Relaxed surfaces of MoTe2Li2 (R-3c)

Miller indices refer to the conventional cell with roughly a = 12.4 Å, c = 33.3 Å. A slab's termination, or an adsorbate's site, needn't be the most stable one. Unless it was free, the lattice is the bulk crystal's, which may come from another functional.

A (10-14) slab (48 Li, 24 Mo and 48 Te atoms), relaxed in r2SCAN+rVV10 with the first 68 atoms held:
120
Lattice="12.2074 0 0 0 18.0627 0 0 0 29.9348" pbc="T T F"
Mo 11.616 7.241 11.636
Mo 0.592 16.272 11.636
Mo 11.616 1.791 11.688
Te 6.104 4.516 11.662
Te 10.47 4.516 11.662
Mo 0.592 10.822 11.688
Te 1.737 13.547 11.662
Te 6.104 13.547 11.662
Te 8.953 8.03 12.279
Te 3.255 17.061 12.279
Te 1.971 2.738 12.437
Te 10.237 11.769 12.437
Mo 1.52 8.496 12.642
Mo 10.688 17.527 12.642
Li 6.239 7.04 12.834
Li 5.968 16.071 12.834
Li 3.695 5.064 12.952
Li 8.512 14.095 12.952
Li 8.377 5.246 13.099
Li 3.831 14.278 13.099
Mo 0.928 0.264 13.283
Mo 11.279 9.295 13.283
Li 12.124 4.152 13.707
Li 0.083 13.183 13.707
Li 8.253 1.081 13.81
Li 3.955 10.112 13.81
Li 3.871 1.194 13.901
Li 8.336 10.225 13.901
Te 3.92 7.467 14.027
Te 8.287 16.498 14.027
Te 10.923 1.662 14.413
Te 0 6.835 14.404
Te 1.284 10.693 14.413
Te 0 15.866 14.404
Te 6.104 1.416 15.531
Te 7.388 6.588 15.522
Te 6.104 10.447 15.531
Te 4.819 15.62 15.522
Te 2.183 0.783 15.908
Te 10.024 9.815 15.908
Li 2.232 7.057 16.034
Li 9.975 16.088 16.034
Li 10.058 7.169 16.124
Li 2.149 16.2 16.124
Li 6.187 4.099 16.228
Li 6.02 13.13 16.228
Mo 5.175 7.987 16.652
Mo 7.032 17.018 16.652
Li 9.934 3.004 16.836
Li 2.273 12.035 16.836
Li 2.408 3.187 16.983
Li 9.799 12.218 16.983
Li 12.072 1.21 17.101
Li 0.135 10.242 17.101
Mo 7.624 8.786 17.293
Mo 4.584 17.817 17.293
Te 4.133 5.513 17.498
Te 8.074 14.544 17.498
Te 9.358 0.221 17.656
Te 2.849 9.252 17.656
Mo 6.695 6.46 18.247
Mo 5.512 15.491 18.247
Mo 6.695 1.01 18.298
Te 0 3.735 18.273
Te 7.841 3.735 18.273
Mo 5.512 10.041 18.298
Te 0 12.766 18.273
Te 4.367 12.766 18.273
Li 1.951 0.77 7.702
Li 10.256 9.801 7.702
Te 11.066 7.38 8.82
Te 1.141 16.411 8.82
Te 12.153 2.106 8.92
Te 0.054 11.137 8.92
Te 4.075 1.362 9.095
Te 8.132 10.393 9.095
Li 12.147 4.817 9.63
Li 8.44 7.826 9.601
Li 0.06 13.849 9.63
Li 3.767 16.858 9.601
Mo 0.904 8.776 10.111
Mo 11.304 17.807 10.111
Li 3.688 3.732 10.303
Li 8.52 12.764 10.303
Li 8.37 3.616 10.464
Li 3.837 12.648 10.464
Mo 1.531 0.536 10.679
Mo 10.676 9.568 10.679
Te 1.969 6.338 10.842
Te 10.239 15.369 10.842
Li 6.049 1.819 10.876
Li 6.158 10.85 10.876
Te 8.939 0.953 10.952
Te 3.268 9.985 10.952
Te 9.372 7.297 18.983
Te 2.836 16.328 18.983
Te 4.135 1.912 19.093
Li 0.055 6.431 19.059
Te 8.072 10.944 19.093
Li 12.153 15.462 19.059
Mo 4.572 7.714 19.256
Mo 7.635 16.745 19.256
Li 9.941 4.634 19.471
Li 2.267 13.665 19.471
Li 2.416 4.518 19.632
Li 9.791 13.549 19.632
Mo 7.007 8.506 19.824
Mo 5.2 17.537 19.824
Li 9.871 0.424 20.333
Li 6.164 3.433 20.305
Li 2.337 9.455 20.333
Li 6.044 12.464 20.305
Te 2.029 6.889 20.84
Te 10.179 15.92 20.84
Te 6.158 6.144 21.015
Te 6.05 15.175 21.015
Te 7.245 0.87 21.115
Te 4.962 9.901 21.115
Li 4.153 7.481 22.233
Li 8.055 16.512 22.233

A (10-14) slab (48 Li, 24 Mo and 48 Te atoms), relaxed in r2SCAN+rVV10 with the first 48 atoms held:
120
Lattice="12.2074 0 0 0 18.0627 0 0 0 26.6918" pbc="T T F"
Te 1.971 4.3 10.815
Te 10.237 13.331 10.815
Mo 10.688 1.026 11.02
Mo 1.52 10.058 11.02
Li 6.239 8.602 11.212
Li 5.968 17.634 11.212
Li 3.695 6.626 11.331
Li 8.512 15.657 11.331
Li 8.377 6.809 11.477
Li 3.831 15.84 11.477
Mo 0.928 1.826 11.661
Mo 11.279 10.857 11.661
Li 12.124 5.714 12.085
Li 0.083 14.745 12.085
Li 8.253 2.643 12.189
Li 3.955 11.675 12.189
Li 3.871 2.756 12.279
Li 8.336 11.787 12.279
Te 3.92 9.029 12.405
Te 8.287 18.06 12.405
Te 10.923 3.224 12.791
Te 0 8.397 12.782
Te 1.284 12.255 12.791
Te 0 17.428 12.782
Te 6.104 2.978 13.91
Te 7.388 8.151 13.901
Te 6.104 12.009 13.91
Te 4.819 17.182 13.901
Te 2.183 2.346 14.287
Te 10.024 11.377 14.287
Li 2.232 8.619 14.413
Li 9.975 17.65 14.413
Li 10.058 8.731 14.503
Li 2.149 17.763 14.503
Li 6.187 5.661 14.607
Li 6.02 14.692 14.607
Mo 7.032 0.517 15.031
Mo 5.175 9.549 15.031
Li 9.934 4.566 15.215
Li 2.273 13.597 15.215
Li 2.408 4.749 15.361
Li 9.799 13.78 15.361
Li 12.072 2.772 15.479
Li 0.135 11.804 15.479
Mo 4.584 1.317 15.671
Mo 7.624 10.348 15.671
Te 4.133 7.075 15.877
Te 8.074 16.106 15.877
Te 11.033 8.991 7.219
Te 1.174 18.022 7.219
Te 12.158 3.647 7.31
Te 0.05 12.679 7.31
Te 3.97 2.847 7.401
Te 8.237 11.878 7.401
Li 11.797 6.409 7.845
Li 0.41 15.441 7.845
Li 2.354 4.844 7.92
Li 9.853 13.875 7.92
Li 3.797 0.314 7.968
Li 8.411 9.346 7.968
Mo 11.327 1.285 8.485
Mo 0.88 10.317 8.485
Li 8.238 5.118 8.818
Li 3.969 14.149 8.818
Mo 1.547 2.087 9.038
Mo 10.661 11.119 9.038
Li 4.293 8.848 9.096
Li 7.915 17.88 9.096
Te 1.854 7.786 9.167
Te 10.354 16.817 9.167
Te 8.905 2.466 9.306
Te 3.302 11.497 9.306
Li 4.861 4.133 9.435
Li 7.347 13.164 9.435
Te 6.05 6.523 9.677
Te 6.158 15.554 9.677
Te 10.422 6.044 10.048
Mo 11.589 8.8 10.001
Te 1.786 15.075 10.048
Mo 0.618 17.832 10.001
Mo 11.595 3.334 10.055
Mo 0.612 12.365 10.055
Te 3.257 0.58 10.695
Te 8.95 9.611 10.695
Te 9.361 1.763 15.997
Te 2.847 10.795 15.997
Te 7.889 5.331 16.644
Mo 6.716 8.041 16.637
Te 4.318 14.362 16.644
Mo 5.492 17.072 16.637
Mo 6.722 2.574 16.691
Mo 5.486 11.606 16.691
Te 0.054 4.852 17.015
Te 12.153 13.883 17.015
Li 1.243 7.242 17.257
Li 10.964 16.273 17.257
Te 9.406 8.909 17.386
Te 2.802 17.94 17.386
Te 4.25 3.589 17.525
Te 7.957 12.62 17.525
Li 1.811 2.526 17.596
Li 10.397 11.558 17.596
Mo 7.651 0.256 17.654
Mo 4.557 9.287 17.654
Li 10.073 6.257 17.874
Li 2.135 15.288 17.874
Mo 5.224 1.058 18.207
Mo 6.984 10.089 18.207
Li 9.9 2.029 18.724
Li 2.307 11.06 18.724
Li 6.514 4.965 18.847
Li 3.75 6.531 18.772
Li 5.693 13.997 18.847
Li 8.458 15.562 18.772
Te 2.134 8.528 19.29
Te 10.074 17.559 19.29
Te 6.153 7.727 19.382
Te 6.054 16.759 19.382
Te 7.278 2.384 19.473
Te 4.929 11.415 19.473

A (01-12) slab (48 Li, 24 Mo and 48 Te atoms), relaxed in r2SCAN+rVV10 with the first 66 atoms held:
120
Lattice="12.2074 0 0 0 13.3131 0 0 0 32.7166" pbc="T T F"
Mo 1.52 1.036 11.496
Mo 5.175 5.078 11.531
Mo 4.584 7.692 11.496
Mo 0.928 11.735 11.531
Te 8.953 0.73 12.001
Te 9.358 7.386 12.001
Te 3.92 2.532 12.355
Li 10.058 4.65 12.405
Te 2.183 9.188 12.355
Li 8.253 11.307 12.405
Li 2.232 4.574 12.527
Li 3.871 11.23 12.527
Mo 11.616 0.185 12.86
Li 6.239 1.397 12.919
Te 0 2.98 12.939
Mo 6.695 6.841 12.86
Li 12.072 8.054 12.919
Te 6.104 9.637 12.939
Te 7.388 4.12 13.052
Te 10.923 10.777 13.052
Te 4.133 6.209 13.888
Te 1.971 12.865 13.888
Li 8.377 1.871 14.669
Li 9.934 8.527 14.669
Li 3.695 1.747 14.868
Li 2.408 8.403 14.868
Li 6.187 5.113 15.442
Li 12.124 11.77 15.442
Te 6.104 0.53 15.563
Te 10.47 0.53 15.563
Te 0 7.186 15.563
Te 7.841 7.186 15.563
Li 12.124 2.603 15.685
Li 6.187 9.26 15.685
Li 2.408 5.97 16.259
Li 3.695 12.626 16.259
Li 9.934 5.846 16.458
Li 8.377 12.502 16.458
Te 1.971 1.508 17.238
Te 4.133 8.164 17.238
Te 10.923 3.596 18.075
Te 7.388 10.253 18.075
Te 6.104 4.736 18.188
Li 12.072 6.319 18.208
Te 0 11.392 18.188
Li 6.239 12.976 18.208
Mo 11.616 0.875 18.267
Mo 6.695 7.532 18.267
Li 3.871 3.143 18.6
Li 2.232 9.799 18.6
Li 8.253 3.066 18.722
Li 10.058 9.723 18.722
Te 2.183 5.184 18.772
Te 3.92 11.841 18.772
Te 8.953 0.33 19.125
Te 9.358 6.987 19.125
Mo 1.52 0.024 19.631
Mo 0.928 2.638 19.596
Mo 4.584 6.68 19.631
Mo 5.175 9.295 19.596
Mo 10.688 2.096 20.465
Mo 7.032 6.138 20.5
Mo 7.624 8.752 20.465
Mo 11.279 12.795 20.5
Te 3.255 1.79 20.97
Te 2.849 8.446 20.97
Li 8.311 4.532 7.78
Li 10 11.189 7.78
Te 10.303 0.465 8.244
Te 8.008 7.121 8.244
Te 1.315 2.395 9.006
Te 4.789 9.051 9.006
Te 6.064 3.721 9.129
Te 0.04 10.378 9.129
Mo 5.544 6.467 9.366
Mo 0.559 13.123 9.366
Li 3.933 2.044 9.747
Li 8.37 2.106 9.695
Te 10.087 4.174 9.705
Li 2.171 8.701 9.747
Li 9.941 8.763 9.695
Te 8.224 10.831 9.705
Li 0.418 4.608 10.144
Te 2.889 5.93 10.09
Li 5.686 11.264 10.144
Te 3.215 12.587 10.09
Mo 11.296 1.575 10.602
Mo 7.015 8.232 10.602
Mo 7.64 5.622 10.655
Mo 10.671 12.278 10.655
Li 1.705 5.997 21.313
Li 4.399 12.654 21.313
Te 8.406 3.727 21.392
Te 9.905 10.384 21.392
Li 5.956 2.625 21.539
Li 0.148 9.282 21.539
Mo 0.616 1.228 21.824
Li 10.237 5.893 21.799
Mo 5.488 7.885 21.824
Li 8.074 12.549 21.799
Te 0.042 3.943 21.883
Te 6.061 10.6 21.883
Te 4.677 5.169 22.028
Te 1.426 11.826 22.028
Te 10.27 0.644 22.934
Te 8.041 7.301 22.934
Te 5.896 0.708 23.549
Li 8.063 2.132 23.468
Te 0.208 7.364 23.549
Li 10.249 8.788 23.468
Li 3.813 2.545 23.583
Li 2.291 9.202 23.583
Li 2.672 6.397 24.137
Li 3.432 13.054 24.137
Li 11.623 2.76 24.192
Li 5.966 6.165 24.23
Li 6.688 9.417 24.192
Li 0.137 12.821 24.23
Te 1.634 1.578 24.813
Te 4.47 8.234 24.813

A (11-26) slab (72 Li, 36 Mo and 72 Te atoms), relaxed in r2SCAN+rVV10 with the first 94 atoms held:
180
Lattice="18.0627 0 0 -8.2502 19.4678 0 0 0 29.579" pbc="T T F"
Te 12.939 5.483 11.537
Li 10.165 14.449 11.569
Li 1.133 14.195 11.661
Te 13.818 9.253 11.766
Mo 2.08 2.417 11.853
Te 0.387 18.87 12.042
Li -0.66 12.094 12.138
Mo -5.371 19.364 12.082
Te 0.928 8.048 12.211
Te 9.959 8.048 12.211
Li 8.188 12.017 12.321
Te 4.126 17.609 12.329
Mo 11.111 0.67 12.484
Li 7.223 1.766 12.539
Li 16.254 1.609 12.596
Te 4.786 6.837 12.638
Te -1.391 14.72 12.717
Te 7.64 14.72 12.717
Te 9.713 3.135 12.795
Li -1.755 8.363 12.838
Li 7.276 8.206 12.895
Mo 3.388 9.302 12.95
Te 2.123 11.831 13.104
Li -1.939 17.423 13.112
Te 4.54 1.924 13.223
Te 13.571 1.924 13.223
Li 6.909 17.346 13.296
Mo 11.62 10.076 13.352
Te 5.862 10.569 13.392
Mo 12.42 7.555 13.581
Te 0.682 0.719 13.668
Li 5.116 15.245 13.773
Te 1.56 4.488 13.897
Li -3.916 14.991 13.865
Li 13.35 4.577 13.999
Li -6.988 17.471 14.008
Li 4.206 4.53 14.112
Li 1.931 17.58 14.064
Te -1.391 10.613 14.2
Te -4.342 17.576 14.2
Te -4.905 12.25 14.264
Mo 2.589 7.217 14.384
Mo 1.334 9.544 14.613
Mo 13.946 9.526 14.564
Li 8.371 4.888 14.739
Te 14.893 6.862 14.73
Li 7.092 12.893 14.748
Li -0.843 5.065 14.831
Te 9.418 11.095 14.849
Li -2.122 13.07 14.84
Mo 4.915 8.414 14.966
Mo 10.365 8.431 15.015
Mo 3.66 10.741 15.195
Te 11.154 5.708 15.315
Te 10.591 0.381 15.379
Te 7.64 7.345 15.379
Li 4.318 0.378 15.515
Li 2.043 13.428 15.467
Li 13.237 0.487 15.571
Li 10.962 13.38 15.58
Li 10.165 2.967 15.714
Te 4.689 13.469 15.682
Li 1.133 2.713 15.806
Te 5.567 17.238 15.911
Mo 11.892 10.402 15.998
Te 0.387 7.388 16.187
Mo 12.692 7.882 16.227
Li 17.402 0.612 16.283
Te 1.709 16.034 16.356
Te 10.74 16.034 16.356
Li 8.188 0.535 16.467
Te 4.126 6.127 16.475
Mo 2.861 8.656 16.629
Li 8.004 9.595 16.741
Li -1.027 9.751 16.684
Te -3.464 14.823 16.784
Te 7.64 3.238 16.862
Te 16.671 3.238 16.862
Te 1.463 11.121 16.941
Li -0.974 16.192 17.04
Li 8.057 16.349 16.983
Mo -4.862 17.288 17.095
Te 2.123 0.349 17.25
Li -1.939 5.941 17.258
Li 6.909 5.863 17.441
Te -3.71 9.91 17.368
Te 5.321 9.91 17.368
Mo 3.37 18.061 17.497
Te -2.388 18.555 17.537
Mo 4.169 15.541 17.726
Te 10.494 8.705 17.813
Li 5.116 3.763 17.918
Li 14.147 3.508 18.01
Te 11.372 12.474 18.042
Te 3.875 1.168 7.621
Li 2.321 17.256 7.575
Te 9.173 0.037 8.098
Te 0.286 0.083 8.065
Te 4.733 18.386 8.334
Li 5.918 9.238 8.434
Li 7.868 4.694 8.53
Li 6.402 0.451 8.601
Li 15.68 0.323 8.736
Mo 11.555 1.256 8.856
Te 10.406 3.755 8.851
Te 13.97 2.504 9.06
Mo 1.827 2.027 9.249
Te 7.269 7.241 9.39
Mo -5.65 19.065 9.48
Te 1.805 15.625 9.568
Te 3.844 9.975 9.834
Te 6.864 2.677 10.001
Te 3.288 4.263 10.021
Li 4.434 7.334 9.967
Li 4.331 16.266 9.983
Li 9.014 9.435 10.1
Mo 2.553 18.652 10.249
Mo 4.14 1.548 10.395
Li 12.1 7.702 10.442
Mo 9.55 1.55 10.463
Te -3.2 18.348 10.542
Te -0.383 3.114 10.628
Li -0.537 16.599 10.579
Li 1.513 10.188 10.746
Mo 13.124 0.405 10.771
Li 5.937 5.013 10.754
Li 8.523 16.561 10.804
Mo 0.532 0.424 10.866
Te 10.483 11.693 10.929
Mo 11.889 2.737 11.003
Li 14.984 3.845 11.107
Te -6.865 17.109 11.086
Li 10.201 5.314 11.183
Te 7.583 18.873 11.23
Li 1.169 5.313 11.378
Li -5.019 11.9 11.484
Li 4.416 11.924 11.492
Li 1.833 6.033 18.087
Li 11.268 6.058 18.095
Li 5.08 12.644 18.201
Te 8.478 18.553 18.349
Li -3.952 12.643 18.396
Te 13.114 0.849 18.493
Li 9.327 14.113 18.472
Te 13.829 6.265 18.65
Mo -5.64 15.22 18.576
Mo 5.717 17.534 18.713
Li 15.789 1.396 18.775
Li 4.736 7.77 18.833
Li 0.312 12.945 18.825
Mo -6.875 17.553 18.808
Li 6.786 1.358 19
Te 6.632 14.844 18.951
Te 1.199 19.078 19.037
Li 12.211 10.255 19.136
Mo -3.301 16.407 19.116
Mo 2.109 16.409 19.184
Mo -4.554 18.774 19.33
Li -2.765 8.522 19.479
Li 1.918 1.691 19.596
Li 1.815 10.623 19.612
Te 2.961 13.695 19.558
Te -0.615 15.281 19.578
Te 2.405 7.983 19.745
Te 4.444 2.333 20.011
Mo 3.648 18.361 20.099
Te -1.02 10.716 20.189
Mo 4.422 15.931 20.33
Te 10.341 15.454 20.519
Te -4.157 14.203 20.728
Mo -5.306 16.701 20.723
Li 8.631 17.635 20.843
Li -1.619 13.264 21.049
Li -0.153 17.506 20.978
Li 0.331 8.72 21.145
Te -6.735 19.039 21.245
Te -2.924 17.92 21.481
Te 5.963 17.875 21.514
Li 3.928 0.701 22.004
Te 2.374 16.789 21.958

A (01-15) slab (48 Li, 24 Mo and 48 Te atoms), relaxed in r2SCAN+rVV10 with the first 70 atoms held:
120
Lattice="12.2074 0 0 6.1037 20.9291 0 0 0 29.5189" pbc="T T F"
Te 8.953 6.521 11.627
Mo 5.512 12.868 11.645
Li 9.934 0.394 11.673
Li 2.408 0.197 11.8
Te 6.104 19.728 11.907
Te 13.944 19.728 11.907
Li 8.512 18.331 12.014
Li 16.038 18.134 12.14
Mo 11.616 5.66 12.169
Te 15.056 12.007 12.187
Mo 7.624 11.514 12.512
Te 4.819 15.408 12.637
Li 6.239 6.731 12.742
Te 3.92 7.997 12.719
Te 1.971 4.648 12.827
Li 6.187 0.62 12.905
Li 9.975 14.774 12.917
Li 14.357 14.652 12.995
Mo 5.175 10.651 13.065
Te 12.207 16.39 13.228
Te 12.207 8.153 13.438
Mo 7.032 13.891 13.601
Li 14.44 9.769 13.749
Li 10.058 9.89 13.671
Li 12.124 2.993 13.761
Te 10.237 19.894 13.839
Te 8.287 16.545 13.948
Li 5.968 17.811 13.924
Te 7.388 9.134 14.029
Mo 4.584 13.028 14.154
Li 8.377 6.408 14.526
Te 9.358 12.535 14.479
Mo 12.799 18.882 14.497
Li 3.695 6.211 14.652
Te 6.104 4.814 14.759
Te 10.47 4.814 14.759
Li 3.695 3.416 14.866
Li 8.377 3.219 14.993
Mo 6.695 11.675 15.022
Te 15.462 18.021 15.04
Mo 10.688 17.528 15.365
Te 7.388 0.494 15.49
Li 12.072 12.745 15.595
Te 14.391 14.012 15.571
Te 4.133 10.662 15.68
Li 12.124 6.635 15.758
Li 16.162 20.667 15.848
Li 8.336 20.788 15.77
Mo 13.136 16.666 15.918
Te 12.207 1.475 16.081
Te 6.104 14.167 16.291
Li 8.253 15.904 16.524
Mo 11.279 19.905 16.454
Li 6.187 9.007 16.614
Li 16.079 15.783 16.602
Te 1.971 4.979 16.692
Te 3.92 1.63 16.8
Li 6.239 2.897 16.777
Te 10.923 15.148 16.881
Mo 13.727 19.043 17.007
Mo 11.616 3.967 17.35
Te 8.953 18.549 17.332
Li 9.934 12.423 17.379
Li 14.616 12.225 17.505
Te 7.841 10.828 17.612
Te 12.207 10.828 17.612
Li 14.616 9.431 17.719
Li 9.934 9.233 17.845
Te 8.953 3.107 17.892
Mo 11.616 17.689 17.874
Te 12.055 4.264 7.653
Li 2.47 3.618 7.879
Te 10.173 7.593 8.118
Mo 12.698 6.701 8.825
Te 3.183 6.004 9.134
Li 8.315 11.76 9.438
Te 13.456 9.23 9.524
Mo 10.684 5.432 9.742
Te 2.834 1.908 9.872
Li 12.513 1.167 10.086
Li 3.888 8.659 10.113
Li 8.401 8.712 10.06
Mo 13.125 4.548 10.247
Te 6.04 10.472 10.324
Mo 11.257 7.846 10.693
Li 3.84 4.095 10.935
Te 10.07 10.601 11.015
Te 7.987 13.909 10.966
Te 10.853 3.059 11.192
Mo 13.731 6.98 11.242
Li 12.625 10.59 11.626
Li 11.733 18.53 11.701
Mo 1.522 2.611 18.233
Te 10.861 6.536 18.379
Li 6.395 18.945 18.39
Te 16.122 19.941 18.5
Li 3.84 5.514 18.586
Te 14.185 16.62 18.566
Li 6.818 13.24 18.667
Mo 11.261 1.741 18.786
Te 12.176 20.2 19.103
Mo 13.14 5.026 19.288
Li 12.102 14.993 19.332
Li 3.876 0.995 19.403
Li 12.498 8.466 19.413
Li 8.423 0.897 19.532
Te 6.554 16.198 19.624
Te 2.78 7.669 19.666
Li 16.492 17.567 19.749
Te 1.251 0.279 19.849
Mo 10.708 4.134 19.794
Li 8.65 18.11 20.025
Te 3.198 3.563 20.368
Li 13.006 18.134 20.592
Mo 12.722 2.829 20.666
Te 10.824 16.739 20.797
Li 8.56 15.495 21.11
Te 10.209 1.949 21.394
Li 2.49 5.946 21.646
Te 12.099 5.234 21.902
